Relaxed surfaces of Zr2MnVGe2 (P-4m2)

Miller indices refer to the conventional cell with roughly a = 3.8 Å, c = 7.2 Å. A slab's termination, or an adsorbate's site, needn't be the most stable one. Unless it was free, the lattice is the bulk crystal's, which may come from another functional.

A (001) slab (4 Ge, 2 Mn, 2 V and 4 Zr atoms), relaxed in r2SCAN:
12
Lattice="3.7847 0 0 0 3.7847 0 0 0 27.3205" pbc="T T F"
Zr 0 1.892 7.718
Ge 1.892 0 8.144
V 1.892 1.892 10.033
Mn 0 0 10.075
Ge 0 1.892 11.861
Zr 1.892 0 12.621
Zr 0 1.892 14.701
Ge 1.892 0 15.461
Mn 0 0 17.246
V 1.892 1.892 17.288
Ge 0 1.892 19.177
Zr 1.892 0 19.602

A (110) slab (16 Ge, 8 Mn, 8 V and 16 Zr atoms), relaxed in r2SCAN:
48
Lattice="5.3523 0 0 0 14.3868 0 0 0 25.7047" pbc="T T F"
Mn 0 7.193 7.662
V 2.676 7.193 7.876
Ge 4.113 5.133 8.533
Ge 1.239 9.253 8.533
Ge 1.364 1.776 8.771
Ge 3.989 12.61 8.771
Zr 1.414 4.57 8.933
Zr 3.938 9.817 8.933
Zr 4.047 2.44 8.975
Zr 1.305 11.947 8.975
V 0 7.193 10.136
V 0 0 10.184
Mn 2.676 0 10.161
Mn 2.676 7.193 10.212
Zr 1.371 2.567 11.511
Zr 4.038 4.625 11.463
Ge 1.355 5.384 11.522
Ge 3.997 9.002 11.522
Zr 1.314 9.761 11.463
Zr 3.982 11.82 11.511
Ge 4.044 1.812 11.581
Ge 1.308 12.575 11.581
V 2.676 0 12.827
Mn 0 7.193 12.823
Mn 0 0 12.883
V 2.676 7.193 12.88
Ge 4.044 5.381 14.125
Ge 1.308 9.005 14.125
Ge 1.355 1.809 14.185
Zr 4.038 2.568 14.244
Zr 1.371 4.626 14.195
Zr 3.982 9.76 14.195
Zr 1.314 11.819 14.244
Ge 3.997 12.578 14.185
Mn 2.676 0 15.494
V 0 7.193 15.522
Mn 2.676 7.193 15.546
V 0 0 15.571
Zr 4.047 4.753 16.731
Zr 1.305 9.633 16.731
Zr 1.414 2.624 16.774
Zr 3.938 11.763 16.774
Ge 1.364 5.417 16.936
Ge 3.989 8.97 16.936
Ge 4.113 2.06 17.173
Ge 1.239 12.327 17.173
V 2.676 0 17.831
Mn 0 0 18.045

A (111) slab (20 Ge, 10 Mn, 10 V and 20 Zr atoms), relaxed in r2SCAN:
60
Lattice="5.3523 0 0 0 15.3501 0 0 0 26.2841" pbc="T T F"
Ge 3.979 2.174 7.428
Ge 1.303 9.849 7.428
Zr 1.319 2.76 7.906
Zr 3.995 10.435 7.906
V 2.578 0.008 8.201
Mn 5.302 0.041 8.166
Mn 2.626 7.716 8.166
V 5.255 7.683 8.201
Zr 4.026 4.749 8.546
Ge 1.353 5.474 8.462
Zr 1.349 12.424 8.546
Ge 4.029 13.149 8.462
Ge 1.335 1.237 10.109
Ge 4.011 8.912 10.109
Zr 4.013 1.958 10.29
Zr 1.337 9.633 10.29
Mn 0.061 6.735 10.583
V 2.663 6.713 10.564
Mn 2.737 14.41 10.583
V 5.339 14.389 10.564
Zr 1.358 3.918 10.969
Zr 4.034 11.593 10.969
Ge 4.042 4.601 11.254
Ge 1.365 12.276 11.254
Ge 4.046 0.27 12.516
Ge 1.37 7.945 12.516
Zr 1.37 1.001 12.815
Zr 4.046 8.677 12.815
V 0.012 5.809 13.142
Mn 2.714 5.809 13.142
Mn 0.038 13.484 13.142
V 2.688 13.484 13.142
Zr 4.046 2.941 13.469
Zr 1.37 10.616 13.469
Ge 1.37 3.672 13.768
Ge 4.046 11.347 13.768
Ge 4.042 7.017 15.03
Ge 1.365 14.692 15.03
Zr 4.034 0.024 15.315
Zr 1.358 7.699 15.315
Mn 0.061 4.883 15.701
V 2.663 4.904 15.72
Mn 2.737 12.558 15.701
V 5.339 12.579 15.72
Zr 1.337 1.985 15.994
Zr 4.013 9.66 15.994
Ge 4.011 2.705 16.175
Ge 1.335 10.38 16.175
Zr 4.026 6.869 17.738
Zr 1.349 14.544 17.738
Ge 1.353 6.144 17.822
Ge 4.029 13.819 17.822
Mn 2.626 3.901 18.118
V 5.255 3.934 18.083
V 2.578 11.609 18.083
Mn 5.302 11.576 18.118
Zr 3.995 1.182 18.378
Zr 1.319 8.857 18.378
Ge 1.303 1.769 18.856
Ge 3.979 9.444 18.856

A (112) slab (20 Ge, 10 Mn, 10 V and 20 Zr atoms), relaxed in r2SCAN:
60
Lattice="5.3523 0 0 0 17.9323 0 0 0 24.5017" pbc="T T F"
Zr 1.361 2.921 7.652
Zr 1.361 11.887 7.652
Ge 4.037 3.563 7.789
Ge 4.037 12.529 7.789
Ge 3.94 8.018 7.886
Ge 3.94 16.984 7.886
V 2.525 5.735 8.024
Mn 5.254 5.811 8.029
V 2.525 14.701 8.024
Mn 5.254 14.777 8.029
Zr 1.291 8.564 8.469
Zr 1.291 17.53 8.469
Zr 4.036 1.323 9.574
Zr 4.036 10.289 9.574
Ge 1.375 1.893 10.089
V 0.085 4.164 10.056
Mn 2.776 4.192 10.081
Ge 1.375 10.859 10.089
V 0.085 13.13 10.056
Mn 2.776 13.158 10.081
Ge 1.334 6.454 10.178
Ge 1.334 15.421 10.178
Zr 4.013 7.037 10.591
Zr 4.013 16.004 10.591
Zr 1.377 8.709 11.798
Zr 1.377 17.676 11.798
Ge 4.058 0.361 12.247
Ge 4.058 9.328 12.247
Mn 0.022 2.576 12.251
V 2.667 2.576 12.251
Ge 4.058 4.791 12.255
Mn 0.022 11.542 12.251
V 2.667 11.542 12.251
Ge 4.058 13.757 12.255
Zr 1.377 5.409 12.704
Zr 1.377 14.375 12.704
Zr 4.013 7.081 13.911
Zr 4.013 16.047 13.911
Ge 1.334 7.664 14.324
Ge 1.334 16.63 14.324
V 0.085 0.989 14.446
Mn 2.776 0.96 14.421
Ge 1.375 3.259 14.413
Mn 2.776 9.926 14.421
V 0.085 9.955 14.446
Ge 1.375 12.225 14.413
Zr 4.036 3.829 14.928
Zr 4.036 12.795 14.928
Zr 1.291 5.554 16.032
Zr 1.291 14.521 16.032
Mn 5.254 8.307 16.472
V 2.525 8.383 16.478
V 2.525 17.349 16.478
Mn 5.254 17.274 16.472
Ge 3.94 6.101 16.616
Ge 3.94 15.067 16.616
Ge 4.037 1.589 16.713
Ge 4.037 10.555 16.713
Zr 1.361 2.231 16.85
Zr 1.361 11.197 16.85
